Relaxed structures: Fr2SnI4

The outermost plane of I on both faces of a (100) film of Fr2SnI4 was replaced by Cl or Br. The film has 21 atoms in its cell. They relaxed, at the in-plane lattice that an earlier step gave it.

A (100) film of Fr2SnI4, about 9 Å thick (on the ordered crystal's own axes), relaxed in PBEsol:
21
Lattice="19.1599 0 0 0 6.1393 0 0 0 19.1388" pbc="T T F"
I 0 0 6.416
I 9.58 0 6.475
Sn 9.58 3.07 6.593
Fr 2.741 3.07 6.919
Fr 16.419 3.07 6.919
I 6.478 3.07 6.952
I 12.682 3.07 6.952
Sn 0 0 9.569
I 3.134 0 9.569
Fr 7 0 9.569
Fr 12.16 0 9.569
I 16.026 0 9.569
I 0 3.07 9.569
I 9.58 3.07 9.569
Fr 2.741 3.07 12.22
I 6.478 3.07 12.187
I 12.682 3.07 12.187
Fr 16.419 3.07 12.22
Sn 9.58 3.07 12.546
I 0 0 12.723
I 9.58 0 12.664

A (100) film of Fr2SnI4, about 9 Å thick (on the ordered crystal's own axes), relaxed in r2SCAN:
21
Lattice="19.1599 0 0 0 6.1393 0 0 0 19.1388" pbc="T T F"
I 0 0 6.35
I 9.58 0 6.389
Sn 9.58 3.07 6.541
Fr 2.709 3.07 6.793
Fr 16.451 3.07 6.793
I 6.456 3.07 6.864
I 12.704 3.07 6.864
Sn 0 0 9.569
I 3.15 0 9.569
Fr 6.99 0 9.569
Fr 12.17 0 9.569
I 16.01 0 9.569
I 0 3.07 9.569
I 9.58 3.07 9.569
Fr 2.709 3.07 12.345
I 6.456 3.07 12.275
I 12.704 3.07 12.275
Fr 16.451 3.07 12.345
Sn 9.58 3.07 12.598
I 9.58 0 12.75
I 0 0 12.788

A (100) film of Fr2SnI4, about 9 Å thick (on the ordered crystal's own axes), with Cl for the outermost I, relaxed in PBEsol:
21
Lattice="19.1599 0 0 0 6.1393 0 0 0 19.3065" pbc="T T F"
Sn 9.58 3.07 6.718
Cl 0 0 6.879
Cl 9.58 0 6.999
I 6.495 3.07 6.99
I 12.665 3.07 6.99
Fr 2.715 3.07 7.064
Fr 16.445 3.07 7.064
Sn 0 0 9.653
I 3.172 0 9.653
Fr 7.113 0 9.653
Fr 12.047 0 9.653
I 15.988 0 9.653
I 0 3.07 9.653
I 9.58 3.07 9.653
Fr 2.715 3.07 12.243
Fr 16.445 3.07 12.243
Cl 9.58 0 12.307
I 6.495 3.07 12.317
I 12.665 3.07 12.317
Cl 0 0 12.427
Sn 9.58 3.07 12.588

A (100) film of Fr2SnI4, about 9 Å thick (on the ordered crystal's own axes), with Cl for the outermost I, relaxed in r2SCAN:
21
Lattice="19.1599 0 0 0 6.1393 0 0 0 19.3065" pbc="T T F"
Sn 9.58 3.07 6.677
Cl 0 0 6.831
Fr 2.651 3.07 6.925
I 6.467 3.07 6.901
I 12.693 3.07 6.901
Fr 16.509 3.07 6.925
Cl 9.58 0 6.956
Sn 0 0 9.653
I 3.182 0 9.653
Fr 7.077 0 9.653
Fr 12.083 0 9.653
I 15.978 0 9.653
I 0 3.07 9.653
I 9.58 3.07 9.653
Cl 9.58 0 12.351
Fr 2.651 3.07 12.382
I 6.467 3.07 12.405
I 12.693 3.07 12.405
Fr 16.509 3.07 12.382
Cl 0 0 12.476
Sn 9.58 3.07 12.63

A (100) film of Fr2SnI4, about 9 Å thick (on the ordered crystal's own axes), with Br for the outermost I, relaxed in PBEsol:
21
Lattice="19.1599 0 0 0 6.1393 0 0 0 19.3065" pbc="T T F"
Br 0 0 6.719
Sn 9.58 3.07 6.698
Br 9.58 0 6.817
Fr 2.714 3.07 7.03
I 6.485 3.07 7.008
I 12.675 3.07 7.008
Fr 16.446 3.07 7.03
Sn 0 0 9.653
I 3.154 0 9.653
Fr 7.056 0 9.653
Fr 12.104 0 9.653
I 16.006 0 9.653
I 0 3.07 9.653
I 9.58 3.07 9.653
Fr 2.714 3.07 12.277
I 6.485 3.07 12.298
I 12.675 3.07 12.298
Fr 16.446 3.07 12.277
Br 9.58 0 12.489
Br 0 0 12.588
Sn 9.58 3.07 12.609

A (100) film of Fr2SnI4, about 9 Å thick (on the ordered crystal's own axes), with Br for the outermost I, relaxed in r2SCAN:
21
Lattice="19.1599 0 0 0 6.1393 0 0 0 19.3065" pbc="T T F"
Br 0 0 6.665
Sn 9.58 3.07 6.653
Br 9.58 0 6.771
Fr 2.664 3.07 6.895
I 6.46 3.07 6.917
I 12.7 3.07 6.917
Fr 16.496 3.07 6.895
Sn 0 0 9.653
I 3.163 0 9.653
Fr 7.029 0 9.653
Fr 12.131 0 9.653
I 15.996 0 9.653
I 0 3.07 9.653
I 9.58 3.07 9.653
Fr 2.664 3.07 12.411
I 6.46 3.07 12.389
I 12.7 3.07 12.389
Fr 16.496 3.07 12.411
Br 9.58 0 12.535
Br 0 0 12.641
Sn 9.58 3.07 12.654
